Relaxed point defects in Cu2MoS4 (I-42m)

Each is one defect in a periodic cell, named by the atoms that it adds and removes. Nearby atoms may have rearranged, and its site needn't be the most stable one. Unless it was free, the lattice is the bulk crystal's, which may come from another functional.

Ag in place of one Mo atom (AgCu16Mo7S32, charge -5), loosely relaxed in HSE06:
56
Lattice="-10.7349 0 0 0 -10.7349 0 -5.3674 -5.3674 10.0857" pbc="T T T"
Ag -10.765 -10.702 0.765
S -9.483 -4.041 1.232
S -6.691 -1.246 1.234
S -4.096 -9.486 1.257
S -9.069 -9.05 1.292
S -6.658 -6.645 1.255
S -1.247 -6.633 1.257
S -4.086 -4.07 1.252
S -1.68 -1.666 1.291
S -9.378 -12.095 3.744
S -12.049 -9.421 3.741
S -3.928 -6.811 3.712
S -6.757 -3.98 3.688
S -3.866 -12.243 3.769
S -6.775 -9.294 3.818
S -9.228 -6.871 3.771
S -12.177 -3.965 3.818
Mo -8.055 -2.683 4.934
Mo -13.361 -8.111 4.961
Cu -10.726 -13.428 5.084
Cu -13.375 -10.785 5.066
Cu -8.048 -10.745 5.084
Cu -10.687 -8.093 5.069
Cu -5.317 -8.032 5.092
Cu -7.996 -5.377 5.052
Cu -2.71 -5.421 5.091
Cu -5.361 -2.738 5.05
Mo -13.425 -13.481 5.164
Mo -7.991 -8.047 5.166
S -6.826 -12.262 6.355
S -12.132 -12.183 6.419
S -9.29 -9.339 6.42
S -3.857 -9.285 6.363
S -12.191 -6.879 6.365
S -6.7 -6.735 6.401
S -4.003 -4.035 6.399
S -9.21 -3.913 6.355
S -6.829 -14.638 8.727
S -14.675 -6.789 8.687
S -12.012 -14.837 8.767
S -14.858 -11.972 8.758
S -9.46 -12.006 8.797
S -12.004 -9.464 8.776
S -6.628 -9.456 8.764
S -9.497 -6.609 8.759
Cu -5.371 -13.482 10.03
Cu -5.384 -7.926 10.015
Cu -7.985 -5.364 10.03
Cu -13.541 -5.344 10.018
Cu -10.739 -13.422 10.063
Cu -13.427 -10.715 10.057
Mo -10.736 -10.73 10.078
Cu -8.045 -10.725 10.061
Mo -5.369 -10.714 10.06
Cu -10.755 -8.039 10.056
Mo -10.753 -5.362 10.06

Ag in place of one Mo atom (AgCu16Mo7S32, charge -3), loosely relaxed in HSE06:
56
Lattice="-10.7349 0 0 0 -10.7349 0 -5.3674 -5.3674 10.0857" pbc="T T T"
Cu -0.125 -8.229 0.003
Mo -5.314 -10.759 0.105
Cu -5.355 -8.083 0.061
Mo -10.707 -5.415 0.105
Cu -8.028 -5.417 0.083
Mo -5.338 -5.392 0.072
Cu -2.649 -5.377 0.06
Cu -5.311 -2.703 0.082
Cu -10.547 -2.619 0.072
Cu -8.113 -0.187 0.082
S -9.946 -10.044 1.273
S -4.024 -9.469 1.334
S -1.263 -6.702 1.338
S -0.694 -0.795 1.27
S -6.6 -6.663 1.365
S -9.445 -4.173 1.408
S -4.067 -4.13 1.365
S -6.553 -1.287 1.411
S -12.153 -9.319 3.716
S -6.849 -9.278 3.744
S -4.001 -6.738 3.677
S -12.193 -3.877 3.734
S -9.385 -12.087 3.757
S -3.987 -12.09 3.754
S -9.373 -6.749 3.753
S -6.853 -3.885 3.752
Mo -2.711 -8.021 4.934
Cu -5.42 -13.358 5.039
Mo -2.733 -13.374 5.031
Mo -8.096 -8.006 5.035
Cu -5.404 -8.002 5.011
Cu -8.11 -5.318 5.046
Cu -2.731 -5.33 4.995
Cu -10.792 -13.36 5.054
Mo -8.116 -13.356 5.051
Cu -8.109 -10.682 5.053
Cu -2.71 -10.69 5.063
Cu -10.779 -8.024 5.054
S -6.854 -12.102 6.347
S -3.934 -9.198 6.328
S -12.266 -6.792 6.319
S -6.819 -6.742 6.311
S -9.371 -3.882 6.347
S -4 -3.925 6.297
S -12.218 -12.129 6.365
S -9.347 -9.257 6.36
Ag -5.166 -5.481 8.295
S -6.892 -14.572 8.552
S -14.291 -7.172 8.75
S -14.839 -12.109 8.939
S -9.452 -12.015 8.862
S -11.973 -9.492 8.886
S -6.558 -9.415 8.948
S -9.357 -6.627 8.937
S -12.054 -14.908 8.953
Cu -7.871 -15.977 10.083

Ag in place of one Mo atom (AgCu16Mo7S32, charge +3), loosely relaxed in HSE06:
56
Lattice="-10.7349 0 0 0 -10.7349 0 -5.3674 -5.3674 10.0857" pbc="T T T"
Mo -5.294 -10.74 0.1
Cu -5.318 -8.053 0.115
Mo -10.717 -5.361 0.092
Mo -5.34 -5.367 0.095
Cu -2.66 -5.368 0.102
Cu -8.034 -5.335 0.089
Cu -5.329 -2.694 0.077
Cu -10.798 -2.715 0.16
Cu -10.558 -7.997 0.315
S -0.589 -0.606 0.383
S -9.872 -10.017 0.816
S -6.609 -1.28 1.341
S -4.001 -9.453 1.355
S -6.624 -6.616 1.378
S -1.227 -6.63 1.406
S -9.471 -4.06 1.377
S -4.078 -4.108 1.394
S -7.259 -9.216 3.485
S -3.667 -12.281 3.593
S -3.974 -6.814 3.691
S -6.824 -3.955 3.755
S -9.409 -12.342 3.921
S -12.086 -9.197 4.015
S -11.993 -4.133 4.138
S -9.679 -6.619 4.193
Cu -5.567 -8.2 4.639
Cu -5.287 -2.597 4.79
Cu -8.187 -10.722 4.935
Cu -13.375 -10.789 4.996
Mo -13.36 -13.468 5.146
Mo -7.92 -13.395 5.128
Mo -2.91 -8.11 5.101
Mo -8.258 -8.045 5.08
Cu -7.996 -5.359 5.168
Cu -2.91 -5.414 5.183
Cu -10.713 -13.408 5.398
Cu -10.92 -8.073 5.606
S -6.603 -11.937 6.069
S -4.26 -9.522 6.051
S -6.718 -6.931 6.182
S -4.11 -3.853 6.338
S -12.225 -12.123 6.484
S -9.297 -9.399 6.477
S -12.733 -6.78 6.791
S -8.822 -3.986 6.823
Ag -5.517 -5.584 7.964
S -7.302 -14.518 8.227
S -14.109 -6.906 8.336
S -11.931 -14.832 8.904
S -14.814 -12.053 8.945
S -9.439 -11.988 8.887
S -11.951 -9.482 8.858
S -6.621 -9.438 8.898
S -9.397 -6.647 8.907
Cu -7.962 -15.905 9.982
Cu -13.354 -5.49 10.032

Ag in place of one Mo atom (AgCu16Mo7S32, charge -4, atomic moments summing to 0.7 μB), relaxed in HSE06:
56
Lattice="-10.7349 0 0 0 -10.7349 0 -5.3674 -5.3674 10.0857" pbc="T T T"
Cu -8.084 -10.734 0.001
Mo -5.364 -10.731 0.007
Cu -2.658 -10.713 0.021
Cu -5.369 -8.054 0.005
Cu -0.026 -8.077 0.023
Cu -8.06 -5.365 -0.001
Mo -5.37 -5.366 0.016
Cu -2.682 -5.365 0.003
Mo -0.006 -5.368 0.008
Cu -0.003 -2.649 0
S -4.107 -9.472 1.309
S -9.201 -9.216 1.301
S -6.655 -6.652 1.281
S -1.265 -6.626 1.309
S -9.482 -4.1 1.3
S -4.084 -4.08 1.28
S -1.53 -1.543 1.307
S -6.631 -1.255 1.299
S -3.915 -12.219 3.745
S -9.371 -12.099 3.702
S -12.128 -9.341 3.699
S -9.255 -6.815 3.746
S -3.941 -6.794 3.743
S -6.783 -3.951 3.701
S -6.788 -9.27 3.772
S -12.202 -3.945 3.773
Cu -10.749 -13.401 5.021
Cu -13.388 -10.761 5.006
Cu -8.069 -10.721 5.021
Mo -13.39 -8.08 5.008
Cu -10.71 -8.08 5.008
Cu -8.02 -5.353 5.048
Mo -8.077 -2.657 4.951
Cu -5.381 -2.714 5.048
Mo -13.438 -13.451 5.114
Mo -8.019 -8.031 5.108
Cu -5.343 -8.033 5.085
Cu -13.438 -5.392 5.088
S -6.837 -12.19 6.319
S -3.901 -9.333 6.327
S -12.139 -6.834 6.329
S -9.28 -3.897 6.318
S -12.146 -12.153 6.363
S -9.315 -9.322 6.361
S -6.748 -6.742 6.385
S -3.996 -3.989 6.387
S -11.995 -14.84 8.795
S -6.952 -14.519 8.754
S -14.858 -11.999 8.802
S -9.466 -12.004 8.816
S -12.005 -9.466 8.803
S -6.63 -9.472 8.795
S -14.601 -6.867 8.798
S -9.47 -6.613 8.8
Ag -5.394 -5.346 10.01
Cu -10.737 -8.044 10.082
